Relaxed structures from a DFT study of a single Cu adatom on monolayer MoS2

They can include metastable forms and reference structures, such as a clean host or a free molecule. Learned potentials proposed many of the starting structures, and made any amorphous part.

A clean slab (16 Mo and 32 S atoms), relaxed in r2SCAN+rVV10:
48
Lattice="12.6896 0 0 6.3448 10.9895 0 0 0 18.6" pbc="T T F"
S 1.586 0.916 2
S 4.759 0.916 2
S 7.931 0.916 2
S 11.103 0.916 2
S 3.172 3.663 2
S 6.345 3.663 2
S 9.517 3.663 2
S 12.69 3.663 2
S 4.759 6.411 2
S 7.931 6.411 2
S 11.103 6.411 2
S 14.276 6.411 2
S 6.345 9.158 2
S 9.517 9.158 2
S 12.69 9.158 2
S 15.862 9.158 2
Mo 0 0 3.555
Mo 3.172 0 3.555
Mo 6.345 0 3.555
Mo 9.517 0 3.555
Mo 1.586 2.747 3.555
Mo 4.759 2.747 3.555
Mo 7.931 2.747 3.555
Mo 11.103 2.747 3.555
Mo 3.172 5.495 3.555
Mo 6.345 5.495 3.555
Mo 9.517 5.495 3.555
Mo 12.69 5.495 3.555
Mo 4.759 8.242 3.555
Mo 7.931 8.242 3.555
Mo 11.103 8.242 3.555
Mo 14.276 8.242 3.555
S 1.586 0.916 5.111
S 4.759 0.916 5.111
S 7.931 0.916 5.111
S 11.103 0.916 5.111
S 3.172 3.663 5.111
S 6.345 3.663 5.111
S 9.517 3.663 5.111
S 12.69 3.663 5.111
S 4.759 6.411 5.111
S 7.931 6.411 5.111
S 11.103 6.411 5.111
S 14.276 6.411 5.111
S 6.345 9.158 5.111
S 9.517 9.158 5.111
S 12.69 9.158 5.111
S 15.862 9.158 5.111

A clean slab (16 Mo and 32 S atoms), relaxed in rev-vdW-DF2:
48
Lattice="12.6803 0 0 6.3402 10.9815 0 0 0 18.5864" pbc="T T F"
S 1.585 0.915 1.985
S 4.755 0.915 1.985
S 7.925 0.915 1.985
S 11.095 0.915 1.985
S 3.17 3.66 1.985
S 6.34 3.66 1.985
S 9.51 3.66 1.985
S 12.68 3.66 1.985
S 4.755 6.406 1.985
S 7.925 6.406 1.985
S 11.095 6.406 1.985
S 14.265 6.406 1.985
S 6.34 9.151 1.985
S 9.51 9.151 1.985
S 12.68 9.151 1.985
S 15.85 9.151 1.985
Mo 0 0 3.553
Mo 3.17 0 3.553
Mo 6.34 0 3.553
Mo 9.51 0 3.553
Mo 1.585 2.745 3.553
Mo 4.755 2.745 3.553
Mo 7.925 2.745 3.553
Mo 11.095 2.745 3.553
Mo 3.17 5.491 3.553
Mo 6.34 5.491 3.553
Mo 9.51 5.491 3.553
Mo 12.68 5.491 3.553
Mo 4.755 8.236 3.553
Mo 7.925 8.236 3.553
Mo 11.095 8.236 3.553
Mo 14.265 8.236 3.553
S 1.585 0.915 5.12
S 4.755 0.915 5.12
S 7.925 0.915 5.12
S 11.095 0.915 5.12
S 3.17 3.66 5.12
S 6.34 3.66 5.12
S 9.51 3.66 5.12
S 12.68 3.66 5.12
S 4.755 6.406 5.12
S 7.925 6.406 5.12
S 11.095 6.406 5.12
S 14.265 6.406 5.12
S 6.34 9.151 5.12
S 9.51 9.151 5.12
S 12.68 9.151 5.12
S 15.85 9.151 5.12

A clean slab (16 Mo and 32 S atoms), relaxed in PBEsol:
48
Lattice="12.5632 0 0 6.2816 10.8801 0 0 0 18.4147" pbc="T T F"
S 1.57 0.907 1.962
S 4.711 0.907 1.962
S 7.852 0.907 1.962
S 10.993 0.907 1.962
S 3.141 3.627 1.962
S 6.282 3.627 1.962
S 9.422 3.627 1.962
S 12.563 3.627 1.962
S 4.711 6.347 1.962
S 7.852 6.347 1.962
S 10.993 6.347 1.962
S 14.134 6.347 1.962
S 6.282 9.067 1.962
S 9.422 9.067 1.962
S 12.563 9.067 1.962
S 15.704 9.067 1.962
Mo 0 0 3.52
Mo 3.141 0 3.52
Mo 6.282 0 3.52
Mo 9.422 0 3.52
Mo 1.57 2.72 3.52
Mo 4.711 2.72 3.52
Mo 7.852 2.72 3.52
Mo 10.993 2.72 3.52
Mo 3.141 5.44 3.52
Mo 6.282 5.44 3.52
Mo 9.422 5.44 3.52
Mo 12.563 5.44 3.52
Mo 4.711 8.16 3.52
Mo 7.852 8.16 3.52
Mo 10.993 8.16 3.52
Mo 14.134 8.16 3.52
S 1.57 0.907 5.078
S 4.711 0.907 5.078
S 7.852 0.907 5.078
S 10.993 0.907 5.078
S 3.141 3.627 5.078
S 6.282 3.627 5.078
S 9.422 3.627 5.078
S 12.563 3.627 5.078
S 4.711 6.347 5.078
S 7.852 6.347 5.078
S 10.993 6.347 5.078
S 14.134 6.347 5.078
S 6.282 9.067 5.078
S 9.422 9.067 5.078
S 12.563 9.067 5.078
S 15.704 9.067 5.078
